Relaxed structures from a DFT study of a vacancy of O in ZrSiO4 (I41/amd)

They can include metastable forms and reference structures, such as a clean host or a free molecule. Learned potentials proposed many of the starting structures, and made any amorphous part.

A periodic cell (O119Si30Zr30, charge -1, net moment 1 μB), relaxed in DD-r2SCAN (25.7% exact exchange):
179
Lattice="-9.8774 3.2925 -8.9279 3.2925 9.8774 8.9279 9.8774 -3.2925 -8.9279" pbc="T T T"
O 0.028 1.21 -15.952
Si 0.032 0.001 -14.876
O 1.212 3.295 -14.46
O 1.262 -0.01 -13.832
Zr 3.305 -0.006 -13.391
Si 0.001 3.291 -13.393
O 3.292 2.08 -12.971
O 0.025 2.086 -12.325
O -0.006 4.505 -12.331
Si -3.292 3.071 -12.023
Si 3.283 3.29 -11.903
O 2.085 -0.008 -11.486
O 4.507 -0.002 -11.479
O 2.076 6.587 -11.475
O -4.492 3.236 -10.868
O -2.093 3.238 -10.866
O 2.075 3.296 -10.836
O 4.495 3.288 -10.838
Si 3.29 -0.003 -10.418
Zr -6.556 3.283 -10.427
Zr -0.03 3.289 -10.424
Si 3.293 6.586 -10.415
O 6.587 -1.201 -9.997
O 0.013 1.214 -9.989
O 6.585 1.217 -9.999
O -0.007 5.382 -9.993
O 3.285 1.209 -9.354
O -3.294 5.368 -9.354
O 3.292 7.797 -9.351
O -3.293 1.194 -9.319
O 3.291 5.376 -9.349
Zr -3.291 3.282 -8.979
Si 0.001 0.001 -8.929
Si 6.584 0.01 -8.931
Zr -9.867 3.294 -8.925
Zr 3.28 3.293 -8.932
Si -0.001 6.591 -8.92
O -7.784 3.292 -8.506
O -5.364 3.291 -8.518
O -1.216 3.303 -8.512
O 1.205 3.305 -8.504
O 5.367 3.293 -8.506
O 1.209 0.001 -7.859
O 5.369 0.013 -7.873
O 7.799 0.014 -7.872
O -1.215 6.595 -7.861
O 1.214 6.593 -7.862
O 5.372 6.583 -7.858
Zr 3.29 -0.006 -7.444
Si -6.57 3.289 -7.445
Si -0.007 3.313 -7.44
Si 6.578 3.302 -7.441
Zr -3.289 6.579 -7.441
Zr 3.289 6.588 -7.437
O -3.29 2.078 -7.016
O 3.288 2.08 -7.021
O -3.295 4.505 -7.023
O 3.295 4.502 -7.018
O 3.308 8.67 -7.022
O 6.587 -2.033 -6.352
O -0.007 2.093 -6.38
O 6.579 2.09 -6.376
O -6.565 4.502 -6.381
O -0.006 4.52 -6.372
O 6.58 4.503 -6.37
O 0.002 8.685 -6.388
Zr -0.002 0.006 -5.953
Si -3.289 3.294 -5.962
Si 3.292 3.29 -5.955
Zr -6.586 6.583 -5.954
Zr 6.584 0.024 -5.948
Zr -0.001 6.64 -5.926
Zr 6.586 6.578 -5.948
O 2.077 0.005 -5.531
O 4.495 -0.013 -5.538
O 8.672 -0.012 -5.536
O -4.51 6.588 -5.529
O -2.092 6.584 -5.532
O 2.091 6.583 -5.532
O 4.508 6.585 -5.525
O -4.494 3.292 -4.887
O -2.081 3.294 -4.89
O 2.082 3.291 -4.889
O 4.503 3.284 -4.889
O 8.658 3.283 -4.885
O -2.155 9.892 -4.864
O 2.156 9.895 -4.863
Si 3.289 -0.003 -4.467
Zr -0.002 3.306 -4.472
Zr 6.582 3.252 -4.454
Si -3.298 6.586 -4.465
Si 3.296 6.583 -4.461
Zr 0 10.002 -4.414
O 6.584 1.143 -4.051
O -0.001 1.215 -4.043
O 0 5.365 -4.03
O 6.587 5.356 -4.036
O -6.596 7.793 -4.042
O -0.002 7.783 -4.046
O 6.595 7.782 -4.039
O -3.292 1.21 -3.394
O 3.297 1.211 -3.406
O -3.295 5.373 -3.402
O 3.293 5.368 -3.4
O 9.877 5.372 -3.393
O -3.309 7.789 -3.392
O 3.306 7.787 -3.39
Si 0.003 0.005 -2.974
Zr -3.289 3.295 -2.98
Zr 3.291 3.288 -2.978
Zr 9.873 3.291 -2.97
Si -0.002 6.594 -2.979
Si 6.589 6.569 -2.973
Zr -3.286 9.878 -2.99
Zr 3.286 9.878 -2.99
O -1.211 3.292 -2.554
O 1.213 3.289 -2.554
O 5.374 3.279 -2.559
O 7.793 3.28 -2.557
O -5.379 9.875 -2.556
O -1.229 9.89 -2.501
O 1.229 9.891 -2.5
O 1.214 0.007 -1.909
O -1.212 6.581 -1.903
O 1.208 6.581 -1.904
O 5.378 6.576 -1.907
O 7.8 6.578 -1.905
Si 0.001 3.292 -1.491
Si 6.583 3.28 -1.492
Zr -3.295 6.59 -1.49
Zr 3.29 6.587 -1.487
Zr 9.881 6.593 -1.473
Si 0 9.87 -1.467
O 3.3 2.08 -1.071
O 3.293 4.5 -1.068
O 9.875 4.512 -1.058
O -3.302 8.662 -1.06
O 3.298 8.663 -1.059
O -3.307 11.088 -1.061
O 0 2.082 -0.425
O 0.003 4.5 -0.424
O 6.586 4.496 -0.43
O 0 8.655 -0.405
O 6.584 8.664 -0.424
Si 3.295 3.289 -0.004
Zr -0.003 6.582 -0.001
Zr 6.585 6.58 0.005
Si -3.297 9.876 0
O -2.087 6.586 0.425
O 2.077 6.583 0.422
O 4.497 6.582 0.423
O 8.67 6.622 0.435
O 11.09 6.621 0.434
O 2.083 3.287 1.061
O 4.504 3.294 1.063
O -2.086 9.869 1.068
O 2.083 9.879 1.068
Zr 0 3.287 1.485
Si 3.285 6.585 1.489
Si 9.881 6.618 1.512
Zr -0.002 9.879 1.495
O -0.004 5.37 1.912
O 6.572 5.375 1.903
O -0.005 7.792 1.918
O 6.558 7.793 1.904
O -3.269 11.954 2.547
O 3.275 5.372 2.55
O 3.278 7.799 2.552
Si -0.008 6.58 2.978
Si 6.554 6.584 2.979
O -1.21 9.873 3.404
O 1.211 9.878 3.404
O 1.2 6.582 4.047
O 5.324 6.575 4.024
Zr 3.281 6.586 4.468
Si 0 9.875 4.47
O 3.288 8.671 4.888
O 6.558 8.669 5.529
O 2.083 9.879 7.02

A periodic cell (O119Si30Zr30, charge +2), relaxed in r2SCAN:
179
Lattice="-9.9343 3.3114 -8.9818 3.3114 9.9343 8.9818 9.9343 -3.3114 -8.9818" pbc="T T T"
O 0 1.223 -16.028
O 1.172 3.329 -14.558
O 1.212 -0.006 -13.891
Zr 3.309 0.021 -13.472
Si -0.037 3.305 -13.466
O 3.294 2.108 -13.053
O 0.033 2.083 -12.402
O -0.045 4.53 -12.401
Zr 0.021 -0.002 -11.972
Si 3.305 3.322 -11.975
O 4.536 0.014 -11.556
O 2.098 0.001 -11.548
Si -3.315 4.02 -11.475
O 2.085 6.628 -11.549
O -4.558 3.159 -10.937
O -2.073 3.154 -10.944
O 2.09 3.323 -10.9
O 4.527 3.32 -10.908
Si 3.32 0.002 -10.481
Zr -6.641 3.308 -10.48
Zr 0.005 3.294 -10.485
Si 3.301 6.627 -10.475
O 6.614 -1.213 -10.061
O -0.006 1.204 -10.053
O 6.626 1.229 -10.064
O -3.31 5.131 -10.12
O -0.057 5.407 -10.076
O -3.307 1.16 -9.363
O 3.313 1.215 -9.404
O 3.302 5.409 -9.403
O 3.295 7.844 -9.399
Si 6.623 0.01 -9.006
Zr 3.305 3.318 -8.989
Si -0.035 6.612 -8.986
Zr 3.302 9.932 -8.966
Zr -3.319 3.146 -8.913
O -7.843 3.326 -8.558
O -1.236 3.291 -8.556
O 1.207 3.298 -8.569
O 5.403 3.332 -8.569
O -5.398 3.315 -8.548
O 1.22 -0.014 -7.911
O 5.414 0.019 -7.912
O 7.834 0.014 -7.913
O -1.264 6.564 -7.914
O 1.185 6.603 -7.91
O 5.404 6.639 -7.909
Zr 3.297 0.011 -7.493
Si -6.629 3.332 -7.484
Si -0.005 3.285 -7.493
Si 6.625 3.359 -7.514
Zr 3.307 6.624 -7.492
Zr -3.32 6.696 -7.363
O 3.324 2.089 -7.067
O -3.312 4.548 -7.145
O 3.291 4.53 -7.073
O 3.299 8.719 -7.058
O -3.315 2.092 -7.036
O -0.003 2.071 -6.416
O 6.624 2.138 -6.43
O -6.634 4.549 -6.411
O -0.003 4.505 -6.424
O 6.625 4.566 -6.433
O -0.017 8.709 -6.403
O 6.62 -2.069 -6.255
Zr 6.623 0.11 -6.081
Si 3.304 3.313 -6.001
Si -3.314 3.358 -6.005
Zr -6.652 6.626 -5.977
Zr 0.011 6.563 -6.015
Zr 6.623 6.67 -5.994
Si 3.304 9.932 -5.98
O 2.136 0.023 -5.572
O 2.083 6.627 -5.571
O 4.524 6.634 -5.572
O 8.634 -0.053 -5.51
O 4.607 -0.043 -5.511
O -2.095 6.64 -5.538
O -4.53 6.651 -5.537
O 2.09 3.301 -4.922
O 4.532 3.318 -4.945
O 8.714 3.309 -4.944
O -4.532 3.37 -4.937
O -2.095 3.354 -4.938
O 2.078 9.928 -4.907
O -2.079 9.954 -4.9
Si 3.344 0.003 -4.483
Zr -0.003 3.276 -4.499
Zr 6.621 3.413 -4.547
Si -3.313 6.64 -4.457
Si 3.307 6.628 -4.498
Zr 0.002 9.743 -4.472
O -0.009 1.201 -4.065
O 0.006 5.363 -4.084
O 6.629 5.463 -4.109
O -6.638 7.848 -4.07
O 0.004 7.773 -4.07
O 6.62 1.238 -4
O 6.641 7.875 -4.05
O -3.319 1.229 -3.421
O 3.354 1.226 -3.416
O -3.316 5.416 -3.406
O 3.297 5.409 -3.428
O 9.953 5.414 -3.407
O 3.306 7.841 -3.418
O -3.297 7.862 -3.399
Zr -3.312 3.319 -3.007
Zr 3.294 3.325 -3.012
Zr 9.949 3.326 -3.011
Si 0.004 6.547 -2.986
Si 6.635 6.647 -2.993
Zr -3.332 9.954 -2.977
O 5.396 3.482 -2.653
O 7.85 3.485 -2.653
O -1.222 3.294 -2.577
O 1.217 3.291 -2.572
O -5.412 9.934 -2.563
O -1.196 9.972 -2.604
O 1.2 9.963 -2.605
O 1.21 0.004 -1.915
O -1.217 6.587 -1.929
O 1.224 6.586 -1.927
O 5.421 6.599 -1.914
O 7.84 6.593 -1.897
Si 6.623 3.403 -1.612
Si -0.003 3.294 -1.503
Zr -3.314 6.634 -1.497
Zr 3.317 6.613 -1.502
Zr 9.941 6.628 -1.473
Si 0.003 9.918 -1.505
O 3.361 2.094 -1.087
O 3.324 4.527 -1.07
O -3.294 8.728 -1.069
O 3.306 8.705 -1.077
O -3.309 11.158 -1.07
O 9.917 4.543 -1.046
O 0.002 8.686 -0.456
O -0.002 2.087 -0.416
O 0.002 4.513 -0.43
O 6.633 8.711 -0.426
O 6.628 4.383 -0.35
Si 3.341 3.304 -0.003
Zr 0.011 6.6 -0.01
Zr 6.63 6.639 0.007
Si -3.307 9.943 0.007
Si 3.307 9.919 0.002
O -2.086 6.638 0.413
O 2.105 6.614 0.419
O 4.549 6.613 0.426
O 8.709 6.678 0.483
O 11.14 6.688 0.48
O 2.115 3.305 1.069
O 4.57 3.269 1.066
O -2.086 9.949 1.078
O 2.092 9.917 1.079
Zr 0.018 3.296 1.482
Si 3.323 6.615 1.493
Zr 0.006 9.881 1.525
Si 9.928 6.681 1.564
O -0.01 5.379 1.914
O 6.634 5.436 1.944
O 0.016 7.815 1.906
O 6.623 7.862 1.926
O 3.326 5.393 2.562
O 3.324 7.831 2.571
O -3.311 12.051 2.574
Si 0.007 6.599 2.983
Si 6.63 6.663 3.015
Zr 3.323 9.918 3.001
O -1.209 9.925 3.417
O 1.224 9.923 3.419
O 1.221 6.609 4.06
O 5.411 6.632 4.079
Zr 3.313 6.622 4.49
Si 0.007 9.938 4.498
O 3.314 8.709 4.919
O 6.587 8.717 5.564
Si 3.302 9.923 5.998
O 2.086 9.929 7.079

A periodic cell (O119Si30Zr30), relaxed in r2SCAN:
179
Lattice="-9.9343 3.3114 -8.9818 3.3114 9.9343 8.9818 9.9343 -3.3114 -8.9818" pbc="T T T"
O 0.011 1.22 -16.039
Si -0.001 0.003 -14.965
O 1.215 3.317 -14.55
O 1.219 -0.006 -13.894
Zr 3.316 -0.004 -13.476
Si -0.001 3.31 -13.473
O 3.307 2.091 -13.051
O 0.012 2.09 -12.403
O -0.003 4.53 -12.403
Si -3.313 3.109 -12.085
Zr 0.01 0.001 -11.972
Si 3.303 3.31 -11.976
O 2.097 -0.006 -11.552
O 4.532 -0.001 -11.554
O 2.089 6.626 -11.55
O -4.523 3.259 -10.935
O -2.102 3.26 -10.935
O 2.086 3.311 -10.903
O 4.525 3.312 -10.905
Si 3.315 -0.003 -10.479
Zr -6.599 3.308 -10.488
Zr -0.027 3.311 -10.488
Si 3.306 6.625 -10.476
O 6.624 -1.211 -10.059
O 0.002 1.215 -10.057
O 6.622 1.224 -10.056
O -0.006 5.411 -10.056
O -3.312 1.206 -9.397
O 3.311 1.216 -9.407
O -3.312 5.398 -9.411
O 3.306 5.406 -9.404
O 3.306 7.843 -9.402
Si 6.623 0.006 -8.985
Zr -9.926 3.314 -8.978
Zr -3.313 3.305 -9.028
Zr 3.301 3.311 -8.986
Si -0.002 6.627 -8.98
O -7.838 3.308 -8.557
O -5.399 3.311 -8.567
O -1.226 3.314 -8.568
O 1.212 3.312 -8.559
O 5.4 3.319 -8.56
O 1.218 -0.002 -7.909
O 5.404 0 -7.913
O 7.842 0.001 -7.913
O -1.218 6.629 -7.905
O 1.216 6.628 -7.905
O 5.402 6.622 -7.908
Zr 3.309 -0.003 -7.487
Si -6.616 3.309 -7.489
Si -0.009 3.314 -7.49
Si 6.618 3.327 -7.489
Zr -3.313 6.615 -7.486
Zr 3.311 6.623 -7.482
O -3.311 2.09 -7.066
O 3.314 2.09 -7.061
O -3.311 4.532 -7.067
O 3.308 4.529 -7.06
O 3.305 8.717 -7.054
O -0.008 2.095 -6.415
O 6.62 2.105 -6.417
O -6.618 4.528 -6.415
O -0.007 4.533 -6.416
O 6.62 4.534 -6.407
O 0.002 8.737 -6.393
O 6.624 -2.073 -6.325
Zr -0.001 0.001 -5.986
Zr 6.622 0.038 -5.993
Si -3.311 3.311 -5.999
Si 3.311 3.309 -5.989
Zr -6.624 6.621 -5.989
Zr -0.001 6.627 -5.991
Zr 6.624 6.618 -5.981
O 2.094 0.005 -5.567
O 4.534 -0.024 -5.559
O 8.71 -0.023 -5.559
O -4.531 6.624 -5.565
O -2.092 6.627 -5.562
O 2.09 6.625 -5.561
O 4.529 6.623 -5.562
O -4.527 3.311 -4.919
O -2.094 3.313 -4.919
O 2.091 3.311 -4.917
O 4.53 3.305 -4.916
O 8.712 3.306 -4.915
O -2.089 9.953 -4.908
O 2.09 9.955 -4.908
Si 3.31 -0.003 -4.492
Zr -0.003 3.313 -4.494
Zr 6.621 3.282 -4.48
Si -3.312 6.625 -4.492
Si 3.311 6.623 -4.49
Zr 0 9.931 -4.468
O -0.003 1.219 -4.065
O 6.622 1.151 -4.079
O 0 5.412 -4.072
O 6.627 5.393 -4.061
O -6.628 7.84 -4.068
O 6.629 7.834 -4.063
O 0 7.852 -4.061
O -3.31 1.218 -3.414
O 3.312 1.217 -3.423
O -3.314 5.407 -3.42
O 3.312 5.403 -3.418
O 9.934 5.404 -3.412
O -3.31 7.844 -3.419
O 3.308 7.842 -3.418
Si 0.002 0.001 -2.989
Zr -3.311 3.313 -3
Zr 3.311 3.308 -2.996
Zr 9.932 3.312 -2.993
Si -0.001 6.624 -2.993
Si 6.628 6.613 -2.99
Zr -3.322 9.936 -2.99
O -1.218 3.315 -2.572
O 1.218 3.314 -2.572
O 5.405 3.301 -2.575
O 7.84 3.301 -2.574
O -5.41 9.933 -2.568
O -1.215 9.951 -2.575
O 1.214 9.951 -2.576
O 1.221 0.001 -1.919
O -1.22 6.622 -1.923
O 1.219 6.622 -1.922
O 5.407 6.62 -1.919
O 7.845 6.618 -1.91
Si 0 3.313 -1.499
Si 6.622 3.302 -1.5
Zr -3.316 6.624 -1.499
Zr 3.313 6.62 -1.497
Zr 9.938 6.632 -1.484
Si 0 9.935 -1.494
O 3.315 2.092 -1.077
O 3.313 4.528 -1.075
O 9.933 4.541 -1.062
O -3.31 8.717 -1.074
O 3.308 8.714 -1.073
O -3.315 11.149 -1.073
O 0.002 2.095 -0.425
O 0 4.531 -0.425
O 6.625 4.524 -0.427
O 0 8.71 -0.433
O 6.623 8.713 -0.423
Si 3.313 3.309 -0.002
Zr -0.001 6.622 0
Zr 6.625 6.619 0.006
Si -3.313 9.934 0.002
Si 3.31 9.933 0.001
O -2.096 6.629 0.423
O 2.093 6.621 0.425
O 4.531 6.621 0.425
O 8.72 6.663 0.455
O 11.153 6.664 0.454
O 2.094 3.31 1.07
O 4.53 3.311 1.071
O -2.094 9.93 1.074
O 2.093 9.931 1.074
Zr 0.002 3.309 1.495
Si 3.312 6.622 1.498
Si 9.938 6.659 1.532
Zr -0.001 9.937 1.501
O -0.007 5.401 1.923
O 6.631 5.404 1.925
O -0.002 7.839 1.92
O 6.614 7.841 1.925
O 3.311 5.404 2.57
O 3.312 7.841 2.572
O -3.305 12.025 2.569
Si -0.004 6.622 2.994
Si 6.624 6.623 2.998
O -1.217 9.932 3.422
O 1.219 9.933 3.421
O 1.215 6.624 4.067
O 5.405 6.616 4.07
Zr 3.308 6.622 4.491
Si 0.001 9.933 4.496
O 3.311 8.717 4.918
O 6.61 8.711 5.56
O 2.094 9.934 7.07

A periodic cell (O119Si30Zr30, charge -1, net moment 1 μB), relaxed in r2SCAN:
179
Lattice="-9.9343 3.3114 -8.9818 3.3114 9.9343 8.9818 9.9343 -3.3114 -8.9818" pbc="T T T"
O 0.025 1.218 -16.047
Si 0.022 0.003 -14.965
O 1.229 3.314 -14.545
O 1.257 -0.01 -13.909
Zr 3.321 -0.007 -13.473
Si 0.007 3.313 -13.475
O 3.313 2.09 -13.049
O 0.024 2.096 -12.402
O -0.001 4.532 -12.402
Si -3.312 3.072 -12.099
Zr -0.001 0.003 -11.987
Si 3.303 3.309 -11.975
O 2.097 -0.008 -11.556
O 4.534 -0.004 -11.549
O 2.087 6.625 -11.546
O -4.519 3.246 -10.933
O -2.105 3.247 -10.932
O 2.086 3.313 -10.902
O 4.523 3.308 -10.902
Si 3.311 -0.004 -10.48
Zr -6.593 3.302 -10.49
Zr -0.032 3.308 -10.487
Si 3.309 6.625 -10.477
O 6.625 -1.211 -10.058
O 0.012 1.22 -10.052
O 6.623 1.222 -10.057
O -0.008 5.412 -10.053
O -3.313 1.201 -9.378
O 3.307 1.216 -9.41
O -3.312 5.396 -9.412
O 3.309 5.406 -9.404
O 3.309 7.844 -9.405
Si 0 0.001 -8.983
Si 6.623 0.006 -8.98
Zr -9.924 3.315 -8.979
Zr -3.311 3.301 -9.033
Zr 3.299 3.311 -8.986
Si -0.002 6.629 -8.975
O -7.832 3.308 -8.558
O -5.396 3.31 -8.569
O -1.225 3.322 -8.565
O 1.212 3.323 -8.557
O 5.398 3.311 -8.558
O 1.215 0 -7.907
O 5.398 0.003 -7.919
O 7.847 0.004 -7.918
O -1.222 6.634 -7.907
O 1.22 6.632 -7.908
O 5.402 6.62 -7.906
Zr 3.311 -0.003 -7.487
Si -6.611 3.307 -7.49
Si -0.008 3.33 -7.486
Si 6.617 3.317 -7.484
Zr -3.308 6.616 -7.486
Zr 3.308 6.626 -7.481
O -3.31 2.089 -7.06
O 3.302 2.095 -7.067
O -3.314 4.532 -7.066
O 3.313 4.531 -7.06
O 3.32 8.719 -7.061
O 6.624 -2.058 -6.376
O -0.009 2.104 -6.418
O 6.618 2.1 -6.411
O -6.606 4.527 -6.418
O -0.006 4.546 -6.411
O 6.618 4.53 -6.409
O 0.002 8.735 -6.414
Zr -0.003 0.007 -5.989
Zr 6.623 0.014 -5.963
Si -3.309 3.313 -5.998
Si 3.309 3.31 -5.991
Zr -6.622 6.62 -5.99
Zr 6.624 6.613 -5.983
Zr -0.001 6.671 -5.965
O 2.08 0.004 -5.562
O 4.509 -0.001 -5.579
O 8.735 0.002 -5.577
O -4.534 6.624 -5.563
O -2.101 6.622 -5.564
O 2.101 6.622 -5.564
O 4.534 6.623 -5.56
O -4.523 3.31 -4.916
O -2.094 3.314 -4.918
O 2.091 3.312 -4.918
O 4.527 3.3 -4.917
O 8.712 3.301 -4.914
O -2.146 9.952 -4.894
O 2.147 9.955 -4.894
Si 3.303 -0.001 -4.495
Zr -0.003 3.327 -4.498
Zr 6.62 3.264 -4.483
Si -3.316 6.624 -4.491
Si 3.315 6.622 -4.489
Zr 0 10.056 -4.446
O 6.621 1.14 -4.071
O -0.004 1.225 -4.066
O -0.001 5.408 -4.06
O 6.625 5.385 -4.062
O -6.629 7.84 -4.066
O 0 7.849 -4.068
O 6.631 7.827 -4.064
O -3.311 1.218 -3.414
O 3.311 1.219 -3.423
O -3.314 5.403 -3.42
O 3.312 5.4 -3.42
O 9.934 5.403 -3.414
O -3.325 7.836 -3.413
O 3.323 7.835 -3.411
Si 0.002 0.006 -2.991
Zr -3.309 3.313 -2.996
Zr 3.31 3.306 -2.996
Zr 9.93 3.311 -2.99
Si -0.001 6.641 -2.998
Si 6.627 6.605 -2.992
Zr -3.311 9.935 -3.005
O -1.218 3.315 -2.571
O 1.22 3.312 -2.572
O 5.404 3.296 -2.575
O 7.84 3.297 -2.573
O -5.411 9.933 -2.571
O -1.231 9.954 -2.534
O 1.229 9.957 -2.534
O 1.221 0.005 -1.92
O -1.22 6.625 -1.917
O 1.217 6.624 -1.918
O 5.408 6.613 -1.918
O 7.845 6.615 -1.915
Si 0.001 3.313 -1.5
Si 6.622 3.298 -1.501
Zr -3.314 6.625 -1.497
Zr 3.31 6.624 -1.497
Zr 9.938 6.631 -1.483
Si -0.001 9.93 -1.481
O 3.319 2.09 -1.077
O 3.313 4.527 -1.075
O 9.931 4.539 -1.064
O -3.317 8.711 -1.069
O 3.313 8.713 -1.069
O -3.324 11.15 -1.069
O 0.003 2.094 -0.429
O 0.003 4.53 -0.427
O 6.625 4.522 -0.432
O 0 8.706 -0.417
O 6.62 8.711 -0.427
Si 3.314 3.308 -0.004
Zr -0.003 6.621 -0.001
Zr 6.624 6.618 0.005
Si -3.316 9.932 0
O -2.097 6.622 0.427
O 2.09 6.622 0.423
O 4.525 6.62 0.424
O 8.72 6.657 0.441
O 11.154 6.657 0.44
O 2.096 3.307 1.069
O 4.532 3.313 1.069
O -2.096 9.926 1.074
O 2.092 9.935 1.073
Zr -0.001 3.31 1.495
Si 3.307 6.624 1.498
Si 9.938 6.651 1.523
Zr -0.002 9.937 1.503
O 0.003 5.405 1.919
O 6.616 5.405 1.918
O -0.004 7.841 1.927
O 6.599 7.838 1.917
O 3.3 5.403 2.567
O 3.3 7.844 2.569
O -3.293 12.021 2.564
Si -0.005 6.62 2.995
Si 6.602 6.622 2.998
O -1.218 9.931 3.424
O 1.217 9.935 3.423
O 1.212 6.622 4.07
O 5.368 6.612 4.055
Zr 3.303 6.624 4.494
Si 0 9.933 4.497
O 3.305 8.721 4.917
O 6.598 8.717 5.561
O 2.093 9.937 7.065
